Relaxed structures: RhCuTe4

A uniaxial stress strained RhCuTe4 along [100]. Positive strain is tensile. Indices refer to the conventional cell of the ordered crystal (P2/m). On the hexagonal axes of the simpler crystal in which Cu and Rh aren't told apart, [100] is of the type <0001>. The atoms and the rest of the lattice relaxed, so that the only stress is the imposed one.

RhCuTe4 (P2/m), relaxed in r2SCAN+D3(BJ):
{"group": "P2/m", "cell": {"a": 5.293, "b": 3.962, "c": 7.069, "beta": 90.78}, "sites": [["Cu", "1a", 0, 0, 0], ["Rh", "1f", 0, 0.5, 0.5], ["Te", "2m", 0.2852, 0, 0.3724], ["Te", "2n", 0.2209, 0.5, 0.8377]]}

RhCuTe4 (P2/m), relaxed in HSE06:
{"group": "P2/m", "cell": {"a": 5.332, "b": 3.976, "c": 7.214, "beta": 90.04}, "sites": [["Cu", "1a", 0, 0, 0], ["Rh", "1f", 0, 0.5, 0.5], ["Te", "2m", 0.2877, 0, 0.6193], ["Te", "2n", 0.2059, 0.5, 0.1674]]}

RhCuTe4 (P2/m), relaxed in HSEsol:
{"group": "P2/m", "cell": {"a": 5.221, "b": 3.948, "c": 7.065, "beta": 90.07}, "sites": [["Cu", "1a", 0, 0, 0], ["Rh", "1f", 0, 0.5, 0.5], ["Te", "2m", 0.2873, 0, 0.6242], ["Te", "2n", 0.2154, 0.5, 0.1655]]}

RhCuTe4 (P2/m), -1.6% uniaxial strain along [100], relaxed in r2SCAN:
{"group": "P2/m", "cell": {"a": 5.325, "b": 3.987, "c": 7.204, "beta": 90.73}, "sites": [["Cu", "1a", 0, 0, 0], ["Rh", "1f", 0, 0.5, 0.5], ["Te", "2m", 0.2851, 0, 0.377], ["Te", "2n", 0.2123, 0.5, 0.8358]]}

RhCuTe4 (P2/m), -1.6% uniaxial strain along [100], relaxed in PBEsol:
{"group": "P2/m", "cell": {"a": 5.089, "b": 3.974, "c": 6.97, "beta": 90.45}, "sites": [["Cu", "1a", 0, 0, 0], ["Rh", "1f", 0, 0.5, 0.5], ["Te", "2m", 0.2814, 0, 0.3617], ["Te", "2n", 0.2377, 0.5, 0.8358]]}

RhCuTe4 (P2/m), -1.6% uniaxial strain along [100], relaxed in r2SCAN+D3(BJ):
{"group": "P2/m", "cell": {"a": 5.206, "b": 3.979, "c": 7.077, "beta": 90.56}, "sites": [["Cu", "1a", 0, 0, 0], ["Rh", "1f", 0, 0.5, 0.5], ["Te", "2m", 0.2857, 0, 0.3708], ["Te", "2n", 0.2243, 0.5, 0.8372]]}

RhCuTe4 (P2/m), -1.6% uniaxial strain along [100], relaxed in HSE06:
{"group": "P2/m", "cell": {"a": 5.245, "b": 3.991, "c": 7.224, "beta": 90.32}, "sites": [["Cu", "1a", 0, 0, 0], ["Rh", "1f", 0, 0.5, 0.5], ["Te", "2m", 0.2886, 0, 0.6207], ["Te", "2n", 0.2093, 0.5, 0.1681]]}

RhCuTe4 (P2/m), -1.6% uniaxial strain along [100], relaxed in HSEsol:
{"group": "P2/m", "cell": {"a": 5.14, "b": 3.963, "c": 7.076, "beta": 90.25}, "sites": [["Cu", "1a", 0, 0, 0], ["Rh", "1f", 0, 0.5, 0.5], ["Te", "2m", 0.2877, 0, 0.6256], ["Te", "2n", 0.2187, 0.5, 0.1661]]}

RhCuTe4 (P2/m), -0.8% uniaxial strain along [100], relaxed in r2SCAN:
{"group": "P2/m", "cell": {"a": 5.368, "b": 3.979, "c": 7.203, "beta": 90.88}, "sites": [["Cu", "1a", 0, 0, 0], ["Rh", "1f", 0, 0.5, 0.5], ["Te", "2m", 0.2847, 0, 0.3778], ["Te", "2n", 0.2104, 0.5, 0.8361]]}

RhCuTe4 (P2/m), -0.8% uniaxial strain along [100], relaxed in PBEsol:
{"group": "P2/m", "cell": {"a": 5.13, "b": 3.966, "c": 6.957, "beta": 90.43}, "sites": [["Cu", "1a", 0, 0, 0], ["Rh", "1f", 0, 0.5, 0.5], ["Te", "2m", 0.2816, 0, 0.3622], ["Te", "2n", 0.2365, 0.5, 0.8359]]}

RhCuTe4 (P2/m), -0.8% uniaxial strain along [100], relaxed in r2SCAN+D3(BJ):
{"group": "P2/m", "cell": {"a": 5.248, "b": 3.97, "c": 7.072, "beta": 90.66}, "sites": [["Cu", "1a", 0, 0, 0], ["Rh", "1f", 0, 0.5, 0.5], ["Te", "2m", 0.2855, 0, 0.3716], ["Te", "2n", 0.2227, 0.5, 0.8374]]}

RhCuTe4 (P2/m), -0.8% uniaxial strain along [100], relaxed in HSE06:
{"group": "P2/m", "cell": {"a": 5.288, "b": 3.983, "c": 7.22, "beta": 90.2}, "sites": [["Cu", "1a", 0, 0, 0], ["Rh", "1f", 0, 0.5, 0.5], ["Te", "2m", 0.2882, 0, 0.62], ["Te", "2n", 0.2076, 0.5, 0.1678]]}

RhCuTe4 (P2/m), -0.8% uniaxial strain along [100], relaxed in HSEsol:
{"group": "P2/m", "cell": {"a": 5.182, "b": 3.955, "c": 7.07, "beta": 90.17}, "sites": [["Cu", "1a", 0, 0, 0], ["Rh", "1f", 0, 0.5, 0.5], ["Te", "2m", 0.2876, 0, 0.6249], ["Te", "2n", 0.217, 0.5, 0.1658]]}

RhCuTe4 (P2/m), +0.8% uniaxial strain along [100], relaxed in r2SCAN:
{"group": "P2/m", "cell": {"a": 5.455, "b": 3.964, "c": 7.202, "beta": 91.23}, "sites": [["Cu", "1a", 0, 0, 0], ["Rh", "1f", 0, 0.5, 0.5], ["Te", "2m", 0.2835, 0, 0.3795], ["Te", "2n", 0.2069, 0.5, 0.8369]]}

RhCuTe4 (P2/m), +0.8% uniaxial strain along [100], relaxed in PBEsol:
{"group": "P2/m", "cell": {"a": 5.213, "b": 3.952, "c": 6.934, "beta": 90.36}, "sites": [["Cu", "1a", 0, 0, 0], ["Rh", "1f", 0, 0.5, 0.5], ["Te", "2m", 0.2817, 0, 0.3632], ["Te", "2n", 0.2338, 0.5, 0.8362]]}

RhCuTe4 (P2/m), +0.8% uniaxial strain along [100], relaxed in r2SCAN+D3(BJ):
{"group": "P2/m", "cell": {"a": 5.333, "b": 3.955, "c": 7.067, "beta": 90.9}, "sites": [["Cu", "1a", 0, 0, 0], ["Rh", "1f", 0, 0.5, 0.5], ["Te", "2m", 0.2849, 0, 0.3732], ["Te", "2n", 0.2193, 0.5, 0.838]]}

RhCuTe4 (P2/m), +0.8% uniaxial strain along [100], relaxed in HSE06:
{"group": "P2/m", "cell": {"a": 5.373, "b": 3.969, "c": 7.216, "beta": 90.07}, "sites": [["Cu", "1a", 0, 0, 0], ["Rh", "1f", 0, 0.5, 0.5], ["Te", "2m", 0.2874, 0, 0.3817], ["Te", "2n", 0.2042, 0.5, 0.8328]]}

RhCuTe4 (P2/m), +0.8% uniaxial strain along [100], relaxed in HSEsol:
{"group": "P2/m", "cell": {"a": 5.266, "b": 3.941, "c": 7.062, "beta": 90.04}, "sites": [["Cu", "1a", 0, 0, 0], ["Rh", "1f", 0, 0.5, 0.5], ["Te", "2m", 0.287, 0, 0.3766], ["Te", "2n", 0.2135, 0.5, 0.8348]]}

RhCuTe4 (P2/m), +1.6% uniaxial strain along [100], relaxed in r2SCAN:
{"group": "P2/m", "cell": {"a": 5.499, "b": 3.956, "c": 7.203, "beta": 91.41}, "sites": [["Cu", "1a", 0, 0, 0], ["Rh", "1f", 0, 0.5, 0.5], ["Te", "2m", 0.2829, 0, 0.3804], ["Te", "2n", 0.2052, 0.5, 0.8373]]}

RhCuTe4 (P2/m), +1.6% uniaxial strain along [100], relaxed in PBEsol:
{"group": "P2/m", "cell": {"a": 5.255, "b": 3.945, "c": 6.924, "beta": 90.33}, "sites": [["Cu", "1a", 0, 0, 0], ["Rh", "1f", 0, 0.5, 0.5], ["Te", "2m", 0.2817, 0, 0.3638], ["Te", "2n", 0.2324, 0.5, 0.8364]]}

RhCuTe4 (P2/m), +1.6% uniaxial strain along [100], relaxed in r2SCAN+D3(BJ):
{"group": "P2/m", "cell": {"a": 5.375, "b": 3.947, "c": 7.067, "beta": 91.06}, "sites": [["Cu", "1a", 0, 0, 0], ["Rh", "1f", 0, 0.5, 0.5], ["Te", "2m", 0.2845, 0, 0.3741], ["Te", "2n", 0.2176, 0.5, 0.8384]]}

RhCuTe4 (P2/m), +1.6% uniaxial strain along [100], relaxed in HSE06:
{"group": "P2/m", "cell": {"a": 5.416, "b": 3.961, "c": 7.218, "beta": 90.23}, "sites": [["Cu", "1a", 0, 0, 0], ["Rh", "1f", 0, 0.5, 0.5], ["Te", "2m", 0.2869, 0, 0.3826], ["Te", "2n", 0.2025, 0.5, 0.833]]}

RhCuTe4 (P2/m), +1.6% uniaxial strain along [100], relaxed in HSEsol:
{"group": "P2/m", "cell": {"a": 5.307, "b": 3.933, "c": 7.06, "beta": 90.15}, "sites": [["Cu", "1a", 0, 0, 0], ["Rh", "1f", 0, 0.5, 0.5], ["Te", "2m", 0.2867, 0, 0.3774], ["Te", "2n", 0.2118, 0.5, 0.835]]}

RhCuTe4 (P2/m), +1.6% uniaxial strain along [100], other dimensions held, relaxed in r2SCAN:
{"group": "P2/m", "cell": {"a": 5.498, "b": 3.971, "c": 7.202, "beta": 91.06}, "sites": [["Cu", "1a", 0, 0, 0], ["Rh", "1f", 0, 0.5, 0.5], ["Te", "2m", 0.2833, 0, 0.3807], ["Te", "2n", 0.2043, 0.5, 0.8367]]}

RhCuTe4 (P2/m), +1.6% uniaxial strain along [100], other dimensions held, relaxed in PBEsol:
{"group": "P2/m", "cell": {"a": 5.255, "b": 3.958, "c": 6.944, "beta": 90.38}, "sites": [["Cu", "1a", 0, 0, 0], ["Rh", "1f", 0, 0.5, 0.5], ["Te", "2m", 0.2815, 0, 0.3651], ["Te", "2n", 0.2306, 0.5, 0.8364]]}

RhCuTe4 (P2/m), +1.6% uniaxial strain along [100], other dimensions held, relaxed in r2SCAN+D3(BJ):
{"group": "P2/m", "cell": {"a": 5.375, "b": 3.965, "c": 7.066, "beta": 90.75}, "sites": [["Cu", "1a", 0, 0, 0], ["Rh", "1f", 0, 0.5, 0.5], ["Te", "2m", 0.2847, 0, 0.3745], ["Te", "2n", 0.2166, 0.5, 0.838]]}

RhCuTe4 (P2/m), +1.6% uniaxial strain along [100], other dimensions held, relaxed in HSE06:
{"group": "P2/m", "cell": {"a": 5.416, "b": 3.976, "c": 7.217, "beta": 90.09}, "sites": [["Cu", "1a", 0, 0, 0], ["Rh", "1f", 0, 0.5, 0.5], ["Te", "2m", 0.2872, 0, 0.6171], ["Te", "2n", 0.2016, 0.5, 0.1675]]}

RhCuTe4 (P2/m), +1.6% uniaxial strain along [100], other dimensions held, relaxed in HSEsol:
{"group": "P2/m", "cell": {"a": 5.307, "b": 3.946, "c": 7.069, "beta": 90.02}, "sites": [["Cu", "1a", 0, 0, 0], ["Rh", "1f", 0, 0.5, 0.5], ["Te", "2m", 0.2868, 0, 0.6221], ["Te", "2n", 0.2107, 0.5, 0.1654]]}
